Relaxed structures from a DFT study of an O vacancy in a stack of monoclinic HfO2(010) between TiN(001) electrodes with 3.7 more O per nm²

They can include metastable forms and reference structures, such as a clean host or a free molecule. Learned potentials proposed many of the starting structures, and made any amorphous part.

A periodic cell (Hf56N60O119Ti60), relaxed in r2SCAN:
295
Lattice="10.59 0 0 3.6134 10.0883 0 -0.6001 1.0899 30.2853" pbc="T T T"
Ti 6.792 0.828 0.031
Ti 9.174 2.512 0.011
N 9.462 4.564 -0.002
Ti 9.721 6.712 0.05
N 5.995 9.697 0.001
N 4.746 1.263 0.108
N 11.222 2.082 0.102
N 7.096 2.908 0.1
N 5.39 5.447 0.082
N 11.88 6.248 0.086
N 7.73 7.137 0.053
N 3.606 7.964 0.057
N 10.062 8.791 0.096
Ti 8.851 0.38 2.115
N 6.792 0.815 2.125
N 2.677 1.671 2.099
Ti 11.215 2.083 2.145
N 9.155 2.486 2.112
N 5.04 3.343 2.103
N 11.521 4.179 2.096
N 7.414 5.018 2.117
N 3.311 5.863 2.104
N 9.775 6.691 2.124
N 5.67 7.556 2.094
N 12.142 8.371 2.103
N 8.03 9.232 2.102
Ti 5.982 9.664 2.142
N 3.926 10.063 2.102
Ti 4.741 1.236 2.165
Ti 7.091 2.937 2.171
Ti 2.99 3.774 2.152
Ti 9.452 4.581 2.155
Ti 5.377 5.443 2.167
Ti 11.847 6.27 2.165
Ti 7.708 7.122 2.171
Ti 3.621 7.958 2.152
Ti 10.068 8.802 2.168
Ti 2.664 1.661 4.248
Ti 9.152 2.483 4.23
Ti 5.029 3.336 4.23
N 2.979 3.763 4.247
Ti 9.766 6.692 4.238
Ti 5.661 7.55 4.211
Ti 12.129 8.386 4.233
N 5.97 9.645 4.247
N 8.837 0.389 4.253
Ti 6.786 0.804 4.256
N 4.723 1.238 4.26
N 0.611 2.076 4.258
N 7.092 2.912 4.262
Ti 11.516 4.177 4.257
N 9.458 4.59 4.252
Ti 7.404 5.006 4.293
N 5.349 5.44 4.251
Ti 3.295 5.868 4.27
N 11.825 6.281 4.259
N 7.712 7.117 4.251
N 3.603 7.965 4.252
N 10.081 8.799 4.262
Ti 8.027 9.23 4.278
Ti 3.911 10.068 4.253
Ti 2.975 3.77 6.341
Ti 5.34 5.436 6.339
Ti 7.694 7.102 6.336
Ti 5.966 9.63 6.35
Ti 8.83 0.387 6.384
N 6.773 0.803 6.408
Ti 4.707 1.252 6.353
N 2.655 1.653 6.4
Ti 0.602 2.08 6.376
N 9.145 2.483 6.413
Ti 7.088 2.894 6.357
N 5.022 3.337 6.383
N 11.511 4.184 6.405
Ti 9.451 4.571 6.35
N 7.393 4.995 6.416
N 3.28 5.875 6.403
Ti 11.81 6.293 6.352
N 9.753 6.685 6.402
N 5.651 7.541 6.373
Ti 3.592 7.979 6.356
N 12.124 8.382 6.407
Ti 10.077 8.789 6.361
N 8.019 9.224 6.401
N 3.905 10.066 6.402
N 8.822 0.382 8.437
N 4.7 1.233 8.438
N 7.071 2.872 8.443
N 2.966 3.776 8.392
N 5.327 5.441 8.439
N 7.679 7.098 8.373
N 3.6 7.985 8.429
N 5.963 9.637 8.433
Ti 2.622 1.614 8.539
N 0.616 2.088 8.499
N 9.464 4.558 8.459
Ti 3.311 5.955 8.542
N 11.776 6.314 8.457
N 10.05 8.777 8.476
Ti 8.035 9.265 8.531
Ti 6.791 0.866 8.551
Ti 4.912 3.347 8.635
Ti 11.555 4.245 8.572
Ti 7.348 4.908 8.56
Ti 9.69 6.625 8.561
Ti 5.752 7.52 8.649
Ti 3.877 9.988 8.56
Ti 9.223 2.497 8.653
Ti 12.014 8.363 8.683
O 4.824 3.291 10.44
O 2.411 1.512 10.546
O 1.267 4.252 10.526
O 7.324 4.511 10.493
O 3.231 6.364 10.46
O 9.288 6.645 10.452
O 5.827 7.593 10.466
O 8.202 9.333 10.516
O 7.019 0.932 10.566
O 9.431 2.266 10.577
O 11.763 8.569 10.609
O 3.647 9.874 10.563
Hf 0.77 2.466 11.399
Hf 6.407 2.736 11.43
Hf 4.19 8.027 11.444
Hf 9.812 8.364 11.421
Hf 12.428 10.475 11.617
Hf 7.104 10.46 11.879
Hf 2.539 5.257 11.994
Hf 8.062 5.648 11.965
O 5.058 1.494 12.525
O 10.266 1.437 12.78
O 4.11 6.537 12.798
O 9.544 6.822 12.831
O 5.629 9.152 12.791
O 10.968 9.273 12.936
O 7.652 1.71 13.016
O 1.104 3.925 12.986
O 6.486 4.096 12.979
O 9.049 4.301 13.043
O 2.959 9.039 12.965
O 2.299 1.566 13.148
O 3.722 4.084 13.104
O 8.318 9.149 13.072
O 12.135 6.504 13.197
O 6.83 6.595 13.206
Hf 5.2 5.386 14.014
Hf 10.52 5.439 14.026
Hf 4.377 10.398 14.024
Hf 9.692 10.516 14.018
Hf 12.29 8.214 14.441
Hf 2.521 3.143 14.504
Hf 7.865 3.23 14.453
Hf 7.014 8.195 14.458
O 0.871 2.014 15.242
O 6.171 2.117 15.154
O 5.335 7.109 15.199
O 10.661 7.118 15.241
O 3.126 9.551 15.51
O 5.8 9.571 15.532
O 8.454 9.599 15.544
O 11.084 9.61 15.542
O 1.327 4.533 15.568
O 3.99 4.526 15.576
O 9.29 4.536 15.554
O 6.64 4.552 15.597
O 3.529 2.036 15.875
O 8.782 2.065 15.869
O 2.667 7.096 15.869
O 7.963 7.119 15.887
Hf 5.2 3.145 16.62
Hf 10.484 3.126 16.608
Hf 4.349 8.16 16.599
Hf 9.655 8.196 16.607
Hf 7.056 10.441 17.046
Hf 2.583 5.407 17.053
Hf 7.89 5.418 17.071
Hf 12.327 10.469 17.053
O 5.133 1.432 17.759
O 10.403 1.43 17.767
O 4.279 6.473 17.776
O 9.573 6.489 17.776
O 1.14 4.014 18.096
O 6.436 4.025 18.133
O 5.608 9.056 18.079
O 10.898 9.081 18.081
O 3.789 4.01 18.176
O 9.078 4.021 18.188
O 2.949 9.06 18.157
O 8.252 9.066 18.187
O 2.476 1.423 18.496
O 7.768 1.445 18.519
O 6.933 6.464 18.529
O 12.207 6.468 18.5
Hf 5.205 5.397 19.218
Hf 10.497 5.39 19.212
Hf 4.381 10.441 19.188
Hf 9.675 10.46 19.219
Hf 2.512 3.127 19.637
Hf 6.977 8.182 19.643
Hf 12.256 8.183 19.617
Hf 7.793 3.161 19.671
O 0.799 2.056 20.354
O 6.083 2.082 20.373
O 5.264 7.107 20.352
O 10.547 7.102 20.369
O 1.272 4.506 20.743
O 3.925 4.532 20.688
O 9.221 4.53 20.716
O 3.1 9.581 20.677
O 5.749 9.565 20.735
O 8.403 9.566 20.71
O 11.043 9.566 20.718
O 6.567 4.515 20.855
O 3.455 2.068 21.094
O 8.738 2.064 21.093
O 2.621 7.114 21.053
O 7.882 7.118 21.131
Hf 5.116 3.149 21.829
Hf 10.425 3.114 21.797
Hf 4.314 8.192 21.763
Hf 9.6 8.173 21.805
Hf 2.487 5.407 22.192
Hf 6.996 10.414 22.244
Hf 12.301 10.426 22.201
Hf 7.798 5.448 22.322
O 10.328 1.437 23.013
O 5.031 1.479 22.993
O 4.175 6.508 22.981
O 9.467 6.524 23.06
O 10.864 9.093 23.222
O 1.057 4.007 23.287
O 3.677 4.037 23.296
O 5.559 9.02 23.256
O 2.912 9.05 23.276
O 9.036 4.042 23.365
O 8.218 9.08 23.374
O 6.339 4.08 23.485
O 12.057 6.499 23.54
O 2.32 1.405 23.579
O 7.708 1.493 23.609
O 6.809 6.505 23.725
Hf 10.488 5.399 24.415
Hf 5.026 5.46 24.406
Hf 4.341 10.324 24.366
Hf 9.664 10.465 24.367
Hf 2.503 3.045 24.759
Hf 7.858 3.041 24.793
Hf 12.327 8.122 24.796
Hf 7.103 8.136 24.992
O 6.132 2.257 25.637
O 10.809 7.057 25.748
O 11.162 9.668 25.687
O 0.876 1.782 25.796
O 3.99 4.181 25.845
O 2.911 6.601 25.826
O 5.567 6.818 25.83
O 3.197 9.212 25.802
O 8.552 9.593 25.842
O 1.274 4.34 25.86
O 9.196 4.576 25.924
O 5.715 9.422 25.89
O 3.33 1.731 26.068
O 8.891 2.048 26.176
O 8.293 7.101 26.211
Hf 9.904 8.507 26.836
Hf 4.231 7.875 26.856
Hf 4.749 2.535 27.187
Hf 10.525 3.169 27.166
Hf 2.539 5.103 27.405
Hf 5.595 10.856 27.463
Hf 8.723 5.7 27.711
Hf 8.205 1.252 27.899
O 1.859 2.873 28.124
O -0.246 1.264 28.228
O 10.953 5.111 28.169
O 6.335 1.926 28.306
O 8.745 3.555 28.299
O 4.236 4.222 28.289
O 6.873 5.88 28.312
O 3.011 6.882 28.284
O 5.074 8.976 28.325
O 11.291 9.441 28.269
O 7.441 10.842 28.286
O 9.331 7.512 28.458
Ti 6.75 6.075 30.109
N 8.262 1.444 30.186
Ti 10.979 5.289 30.229
Ti 2.744 6.979 30.232
Ti 7.476 10.378 30.175
Ti 2.05 2.779 30.271
Ti 4.443 4.4 30.254
N 2.386 4.874 30.267
Ti 5.117 8.666 30.262
Ti 11.538 9.365 30.269
Ti 3.343 11.134 30.276

A periodic cell (Hf56N60O119Ti60), relaxed in HSE06:
295
Lattice="10.59 0 0 3.6134 10.0883 0 -0.6001 1.0899 30.2853" pbc="T T T"
Ti 6.744 0.851 0.004
Ti 9.123 2.526 0.003
Ti 4.944 3.267 0.007
Ti 3.3 5.922 -0.001
N 8.755 0.357 0.078
N 4.674 1.22 0.135
N 11.147 2.057 0.138
N 7.017 2.888 0.138
N 2.927 3.762 0.077
N 9.398 4.541 0.096
N 11.808 6.229 0.125
Ti 9.671 6.614 0.056
N 7.66 7.1 0.119
N 3.525 7.977 0.1
N 5.907 9.668 0.115
N 5.314 5.44 0.169
N 10.014 8.759 0.168
N 6.723 0.796 2.119
N 2.608 1.646 2.107
N 9.09 2.472 2.112
N 4.97 3.319 2.115
N 11.463 4.157 2.104
N 7.346 4.995 2.141
N 3.244 5.854 2.119
N 9.713 6.659 2.125
N 5.602 7.544 2.104
N 12.072 8.351 2.113
N 7.97 9.204 2.144
N 3.846 10.05 2.105
Ti 8.78 0.361 2.199
Ti 4.668 1.198 2.212
Ti 11.141 2.053 2.192
Ti 7.028 2.912 2.212
Ti 2.916 3.751 2.203
Ti 9.401 4.558 2.206
Ti 5.303 5.436 2.214
Ti 11.784 6.246 2.214
Ti 7.65 7.105 2.216
Ti 3.54 7.971 2.209
Ti 10.018 8.773 2.223
Ti 5.906 9.639 2.204
Ti 9.09 2.467 4.235
Ti 4.972 3.313 4.24
Ti 9.698 6.674 4.245
Ti 5.609 7.537 4.23
Ti 12.068 8.372 4.247
N 8.776 0.375 4.267
Ti 6.72 0.792 4.274
N 4.665 1.218 4.264
Ti 2.61 1.643 4.258
N 11.144 2.058 4.263
N 7.033 2.893 4.271
N 2.925 3.744 4.255
Ti 11.463 4.151 4.278
N 9.4 4.571 4.262
Ti 7.338 4.984 4.298
N 5.292 5.423 4.264
Ti 3.247 5.847 4.271
N 11.767 6.262 4.267
N 7.653 7.099 4.263
N 3.544 7.951 4.261
N 10.019 8.78 4.276
Ti 7.97 9.211 4.293
N 5.911 9.628 4.256
Ti 3.854 10.057 4.289
Ti 8.781 0.373 6.337
Ti 4.66 1.24 6.318
Ti 0.549 2.076 6.332
Ti 7.043 2.886 6.325
Ti 2.921 3.763 6.309
Ti 9.409 4.552 6.317
Ti 5.287 5.421 6.314
Ti 11.757 6.281 6.318
Ti 7.647 7.079 6.311
Ti 3.534 7.953 6.315
Ti 10.031 8.77 6.327
Ti 5.909 9.607 6.312
N 6.723 0.791 6.421
N 2.605 1.638 6.413
N 9.099 2.471 6.421
N 4.972 3.321 6.385
N 11.463 4.174 6.418
N 7.343 4.977 6.423
N 3.229 5.864 6.414
N 9.703 6.666 6.41
N 5.602 7.524 6.381
N 12.068 8.366 6.418
N 7.971 9.207 6.413
N 3.854 10.047 6.417
N 7.64 7.076 8.345
N 8.776 0.372 8.399
N 4.653 1.217 8.396
N 0.579 2.075 8.435
N 7.039 2.858 8.4
N 2.926 3.768 8.363
N 9.423 4.545 8.432
N 5.283 5.426 8.414
N 11.733 6.301 8.425
N 3.546 7.973 8.375
N 10.004 8.763 8.427
N 5.921 9.63 8.397
Ti 6.772 0.872 8.532
Ti 2.568 1.576 8.518
Ti 11.53 4.246 8.547
Ti 7.3 4.889 8.535
Ti 3.277 5.957 8.533
Ti 9.632 6.6 8.542
Ti 8.001 9.264 8.503
Ti 3.819 9.956 8.529
Ti 4.85 3.334 8.591
Ti 5.722 7.506 8.594
Ti 9.202 2.496 8.652
Ti 11.955 8.343 8.662
O 4.805 3.255 10.391
O 3.211 6.382 10.431
O 9.255 6.644 10.424
O 5.801 7.608 10.401
O 7.019 0.968 10.52
O 2.371 1.488 10.508
O 9.458 2.255 10.538
O 1.261 4.246 10.492
O 7.306 4.498 10.463
O 8.194 9.342 10.482
O 3.593 9.819 10.505
O 11.697 8.571 10.562
Hf 0.785 2.481 11.41
Hf 6.377 2.739 11.414
Hf 4.212 8.033 11.44
Hf 9.782 8.35 11.419
Hf 12.419 10.466 11.589
Hf 8.065 5.618 11.948
Hf 7.108 10.465 11.853
Hf 2.553 5.265 11.975
O 5.057 1.493 12.517
O 10.27 1.417 12.744
O 4.124 6.526 12.766
O 9.545 6.805 12.806
O 5.635 9.172 12.753
O 2.963 9.041 12.94
O 10.971 9.278 12.904
O 7.655 1.714 12.979
O 1.13 3.941 12.967
O 6.515 4.11 12.953
O 9.075 4.294 13.029
O 8.324 9.154 13.036
O 2.294 1.59 13.097
O 3.74 4.095 13.084
O 12.149 6.506 13.176
O 6.845 6.603 13.17
Hf 5.227 5.393 14
Hf 10.541 5.444 14.017
Hf 4.396 10.408 14.009
Hf 9.714 10.518 14.004
Hf 7.896 3.222 14.437
Hf 7.048 8.186 14.449
Hf 12.317 8.209 14.428
Hf 2.552 3.148 14.491
O 6.211 2.118 15.133
O 0.906 2.021 15.214
O 5.368 7.119 15.169
O 10.69 7.126 15.215
O 9.328 4.53 15.536
O 3.162 9.548 15.486
O 5.838 9.574 15.503
O 8.489 9.592 15.514
O 11.12 9.608 15.524
O 1.366 4.532 15.555
O 4.028 4.524 15.555
O 6.681 4.553 15.565
O 3.572 2.041 15.849
O 8.831 2.067 15.848
O 2.704 7.105 15.854
O 8.008 7.121 15.865
Hf 10.527 3.132 16.606
Hf 5.243 3.152 16.61
Hf 4.388 8.169 16.594
Hf 9.694 8.204 16.604
Hf 2.637 5.418 17.044
Hf 7.1 10.454 17.032
Hf 12.381 10.469 17.039
Hf 7.94 5.421 17.053
O 5.182 1.434 17.737
O 4.334 6.478 17.744
O 10.455 1.433 17.751
O 9.63 6.489 17.75
O 1.202 4.033 18.085
O 6.5 4.036 18.09
O 3.004 9.072 18.141
O 5.658 9.079 18.058
O 10.954 9.091 18.073
O 3.851 4.025 18.161
O 9.143 4.035 18.167
O 8.303 9.076 18.154
O 2.533 1.436 18.486
O 7.825 1.446 18.496
O 6.986 6.482 18.499
O 12.283 6.48 18.503
Hf 5.28 5.412 19.205
Hf 10.575 5.419 19.205
Hf 4.44 10.454 19.193
Hf 9.736 10.466 19.204
Hf 2.574 3.142 19.636
Hf 7.872 3.158 19.645
Hf 7.032 8.197 19.631
Hf 12.325 8.197 19.637
O 0.871 2.079 20.337
O 6.165 2.088 20.343
O 5.321 7.131 20.323
O 10.613 7.136 20.332
O 4.005 4.532 20.678
O 9.306 4.541 20.694
O 3.168 9.576 20.665
O 5.812 9.573 20.737
O 8.46 9.585 20.672
O 11.107 9.582 20.749
O 1.356 4.522 20.762
O 6.653 4.537 20.759
O 3.514 2.081 21.092
O 8.836 2.092 21.079
O 2.674 7.122 21.085
O 7.968 7.135 21.095
Hf 10.52 3.145 21.803
Hf 5.208 3.156 21.797
Hf 4.372 8.184 21.783
Hf 9.669 8.198 21.799
Hf 2.618 5.412 22.235
Hf 7.921 5.44 22.244
Hf 7.067 10.447 22.233
Hf 12.375 10.486 22.233
O 4.315 6.478 22.947
O -0.133 1.454 22.986
O 5.116 1.484 22.984
O 9.608 6.512 22.981
O 1.189 4.009 23.313
O 3.822 4.012 23.323
O 6.483 4.037 23.296
O 5.634 9.049 23.265
O 2.985 9.079 23.294
O 8.286 9.078 23.285
O 10.949 9.085 23.281
O 9.157 4.076 23.353
O 7.781 1.519 23.6
O 1.618 6.486 23.625
O 2.477 1.409 23.687
O 6.966 6.471 23.701
Hf 9.771 10.486 24.335
Hf 5.265 5.392 24.398
Hf 10.574 5.411 24.412
Hf 4.424 10.375 24.386
Hf 2.592 3.092 24.823
Hf 7.895 3.227 24.831
Hf 12.361 8.173 24.818
Hf 7.111 8.179 24.878
O 6.421 1.954 25.743
O 5.473 6.974 25.678
O 10.736 7.131 25.654
O 8.579 9.539 25.736
O 3.968 4.468 25.813
O 3.252 9.303 25.796
O 1.054 1.797 25.851
O 1.32 4.331 25.927
O 9.302 4.602 25.915
O 5.808 9.488 25.879
O 11.205 9.706 25.863
O 2.745 6.8 26.038
O 9.037 2.115 26.066
O 8.193 7.106 26.18
O 3.641 2.016 26.28
Hf 4.247 7.973 26.878
Hf 9.792 8.425 26.851
Hf 5.197 3.129 26.958
Hf 10.504 3.12 27.219
Hf 2.511 5.25 27.429
Hf 5.934 10.866 27.412
Hf 7.962 1.104 27.456
Hf 8.393 5.644 27.59
O 11.104 5.064 28.245
O 9.916 1.251 28.274
O 6.324 2.036 28.321
O 1.726 2.604 28.284
O 8.719 3.675 28.323
O 4.143 4.299 28.342
O 11.115 9.408 28.334
O 6.657 5.951 28.405
O 3.056 6.96 28.404
O 9.217 7.354 28.446
O 5.03 9.087 28.358
O 7.521 10.362 28.419
Ti 10.96 5.275 30.193
Ti 6.636 6.089 30.21
Ti 7.479 10.285 30.219
Ti 3.163 11.108 30.173
Ti 1.958 2.666 30.277
Ti 5.051 8.707 30.277
Ti 11.415 9.381 30.267

A periodic cell (Hf56N60O119Ti60), relaxed in HSE06:
295
Lattice="10.59 0 0 3.6134 10.0883 0 -0.6001 1.0899 30.2853" pbc="T T T"
Ti 2.657 1.689 0.049
Ti 5.043 3.314 0
N 2.983 3.796 0.017
N 9.47 4.568 0.028
Ti 5.726 7.595 0.022
Ti 12.144 8.273 0.023
N 5.989 9.702 0.042
Ti 3.952 10.035 0.008
Ti 6.764 0.853 0.08
N 4.749 1.268 0.143
N 11.222 2.087 0.149
Ti 9.185 2.526 0.068
N 7.095 2.916 0.14
N 5.394 5.45 0.118
N 11.888 6.252 0.114
Ti 9.706 6.724 0.081
N 7.733 7.147 0.075
N 3.603 7.981 0.089
N 10.055 8.801 0.135
N 6.794 0.82 2.128
N 2.68 1.682 2.102
N 9.157 2.495 2.118
N 5.039 3.353 2.103
N 11.526 4.188 2.094
N 7.416 5.026 2.122
N 3.316 5.873 2.106
N 9.777 6.696 2.124
N 5.673 7.56 2.098
N 12.141 8.373 2.104
N 8.03 9.24 2.107
N 3.929 10.069 2.099
Ti 8.852 0.387 2.155
Ti 4.743 1.244 2.205
Ti 11.223 2.096 2.178
Ti 7.086 2.963 2.21
Ti 2.999 3.788 2.197
Ti 9.448 4.586 2.19
Ti 5.381 5.446 2.2
Ti 11.852 6.274 2.195
Ti 7.702 7.121 2.199
Ti 3.631 7.959 2.186
Ti 10.06 8.801 2.201
Ti 5.989 9.669 2.184
Ti 6.793 0.794 4.242
Ti 2.661 1.659 4.21
Ti 9.158 2.48 4.2
Ti 5.026 3.339 4.231
Ti 9.772 6.709 4.223
Ti 5.668 7.563 4.19
Ti 12.128 8.397 4.219
N 5.972 9.65 4.248
N 8.839 0.393 4.262
N 4.726 1.242 4.267
N 0.613 2.08 4.258
N 7.094 2.915 4.263
N 2.98 3.77 4.253
Ti 11.517 4.179 4.276
N 9.46 4.596 4.252
Ti 7.41 5.013 4.31
N 5.351 5.449 4.251
Ti 3.293 5.883 4.271
N 11.825 6.289 4.26
N 7.715 7.123 4.254
N 3.606 7.972 4.252
N 10.082 8.801 4.259
Ti 8.035 9.236 4.302
Ti 3.908 10.074 4.282
Ti 8.831 0.398 6.349
Ti 4.707 1.271 6.314
Ti 0.603 2.09 6.338
Ti 7.092 2.904 6.315
Ti 2.983 3.776 6.304
Ti 9.45 4.569 6.312
Ti 5.339 5.439 6.307
Ti 11.81 6.293 6.322
Ti 7.693 7.089 6.307
Ti 3.591 7.979 6.321
Ti 10.072 8.791 6.325
Ti 5.975 9.627 6.314
N 6.773 0.807 6.406
N 2.657 1.658 6.399
N 9.152 2.487 6.403
N 5.023 3.344 6.379
N 11.515 4.193 6.404
N 7.393 4.996 6.419
N 3.28 5.88 6.402
N 9.751 6.684 6.399
N 5.655 7.547 6.365
N 12.123 8.386 6.396
N 8.023 9.227 6.398
N 3.904 10.067 6.401
N 7.681 7.099 8.342
N 8.813 0.389 8.386
N 4.702 1.237 8.389
N 7.089 2.869 8.399
N 2.971 3.775 8.354
N 9.469 4.555 8.428
N 5.324 5.452 8.413
N 11.773 6.325 8.424
N 3.603 7.982 8.386
N 10.053 8.774 8.439
N 5.961 9.647 8.401
Ti 6.809 0.895 8.526
Ti 2.619 1.602 8.534
N 0.625 2.09 8.45
Ti 11.569 4.242 8.524
Ti 7.345 4.906 8.516
Ti 3.326 5.978 8.511
Ti 9.681 6.612 8.54
Ti 8.043 9.275 8.475
Ti 3.884 9.978 8.5
Ti 9.237 2.519 8.647
Ti 4.898 3.347 8.587
Ti 5.767 7.522 8.612
Ti 11.984 8.354 8.646
O 4.83 3.273 10.385
O 3.226 6.377 10.43
O 9.281 6.644 10.417
O 5.821 7.62 10.418
O 7.039 0.975 10.518
O 2.409 1.498 10.508
O 9.47 2.265 10.532
O 1.288 4.244 10.491
O 7.327 4.5 10.466
O 8.219 9.347 10.484
O 3.621 9.843 10.512
O 11.735 8.582 10.567
Hf 0.794 2.475 11.389
Hf 6.389 2.743 11.415
Hf 4.195 8.03 11.417
Hf 9.805 8.355 11.399
Hf 12.433 10.471 11.577
Hf 8.056 5.636 11.944
Hf 7.111 10.446 11.852
Hf 2.539 5.268 11.969
O 5.055 1.484 12.504
O 10.269 1.423 12.737
O 4.111 6.531 12.765
O 9.541 6.809 12.798
O 5.63 9.16 12.771
O 2.956 9.038 12.94
O 10.965 9.277 12.906
O 7.644 1.714 12.993
O 1.106 3.937 12.964
O 6.486 4.104 12.963
O 9.043 4.304 13.039
O 2.286 1.577 13.103
O 3.714 4.094 13.089
O 8.312 9.148 13.053
O 12.131 6.502 13.183
O 6.829 6.593 13.188
Hf 5.195 5.391 14
Hf 10.517 5.44 14.015
Hf 4.374 10.4 14.002
Hf 9.695 10.514 14.001
Hf 7.858 3.226 14.441
Hf 7.011 8.189 14.447
Hf 12.288 8.211 14.421
Hf 2.517 3.141 14.485
O 6.168 2.113 15.138
O 0.867 2.016 15.214
O 5.332 7.11 15.181
O 10.656 7.12 15.22
O 9.288 4.527 15.546
O 3.125 9.542 15.489
O 5.798 9.565 15.517
O 8.451 9.587 15.529
O 11.083 9.602 15.525
O 1.325 4.523 15.558
O 3.986 4.517 15.562
O 6.636 4.541 15.589
O 3.526 2.034 15.862
O 8.782 2.062 15.859
O 2.663 7.096 15.861
O 7.96 7.114 15.88
Hf 5.195 3.138 16.613
Hf 10.481 3.119 16.599
Hf 4.342 8.156 16.591
Hf 9.65 8.188 16.599
Hf 2.582 5.405 17.044
Hf 7.055 10.44 17.036
Hf 12.325 10.466 17.043
Hf 7.888 5.414 17.065
O 5.129 1.425 17.748
O 10.402 1.421 17.754
O 4.275 6.468 17.766
O 9.569 6.482 17.767
O 1.138 4.013 18.09
O 6.432 4.024 18.129
O 5.605 9.057 18.07
O 10.896 9.081 18.07
O 3.785 4.012 18.172
O 9.075 4.022 18.187
O 2.946 9.062 18.15
O 8.248 9.067 18.182
O 2.472 1.416 18.494
O 7.764 1.438 18.515
O 6.928 6.456 18.528
O 12.203 6.459 18.498
Hf 5.203 5.394 19.217
Hf 10.496 5.385 19.212
Hf 4.381 10.438 19.188
Hf 9.675 10.454 19.217
Hf 2.509 3.118 19.637
Hf 6.973 8.173 19.643
Hf 12.253 8.173 19.615
Hf 7.79 3.151 19.672
O 5.261 7.103 20.349
O 0.797 2.052 20.351
O 6.082 2.076 20.368
O 10.546 7.097 20.363
O 1.272 4.494 20.75
O 3.925 4.517 20.69
O 9.222 4.514 20.721
O 3.099 9.566 20.675
O 5.747 9.553 20.737
O 8.4 9.551 20.71
O 11.043 9.556 20.709
O 6.566 4.5 20.861
O 3.451 2.062 21.104
O 8.736 2.059 21.104
O 2.617 7.107 21.061
O 7.878 7.107 21.138
Hf 5.114 3.135 21.834
Hf 10.424 3.104 21.808
Hf 4.309 8.183 21.771
Hf 9.595 8.161 21.807
Hf 2.489 5.399 22.2
Hf 12.301 10.418 22.204
Hf 7.802 5.437 22.332
Hf 6.995 10.408 22.253
O 10.332 1.423 23.016
O 5.037 1.463 22.993
O 4.176 6.497 22.988
O 9.471 6.508 23.062
O 10.86 9.092 23.207
O 1.059 3.999 23.301
O 3.682 4.034 23.312
O 2.911 9.045 23.284
O 5.555 9.023 23.259
O 9.037 4.035 23.388
O 8.216 9.072 23.384
O 6.345 4.071 23.497
O 2.329 1.396 23.607
O 7.717 1.475 23.636
O 12.061 6.48 23.561
O 6.814 6.491 23.745
Hf 5.034 5.449 24.411
Hf 10.487 5.391 24.438
Hf 4.344 10.316 24.382
Hf 9.671 10.446 24.373
Hf 2.501 3.04 24.781
Hf 7.865 3.022 24.82
Hf 12.331 8.103 24.81
Hf 7.106 8.123 25.014
O 6.138 2.253 25.666
O 11.154 9.623 25.676
O 0.873 1.773 25.823
O 5.556 6.817 25.836
O 10.802 7.045 25.76
O 3.206 9.196 25.805
O 3.99 4.181 25.866
O 1.273 4.33 25.887
O 2.894 6.607 25.88
O 5.715 9.413 25.913
O 8.558 9.581 25.852
O 9.2 4.571 25.958
O 3.327 1.736 26.103
O 8.878 2.052 26.234
O 8.29 7.102 26.251
Hf 4.235 7.877 26.883
Hf 9.905 8.5 26.856
Hf 4.746 2.544 27.212
Hf 10.525 3.17 27.201
Hf 2.532 5.105 27.439
Hf 5.596 10.859 27.489
Hf 8.72 5.703 27.758
Hf 8.19 1.294 27.978
O 1.849 2.868 28.154
O 10.962 5.113 28.209
O -0.252 1.272 28.282
O 8.753 3.566 28.348
O 4.223 4.219 28.326
O 3.023 6.879 28.327
O 11.273 9.477 28.3
O 7.435 10.85 28.328
O 6.319 1.96 28.363
O 6.875 5.885 28.363
O 5.066 8.986 28.356
O 9.337 7.516 28.492
Ti 6.738 6.074 30.148
N 8.27 1.451 30.225
Ti 7.484 10.383 30.199
Ti 10.998 5.316 30.254
Ti 2.756 6.983 30.258
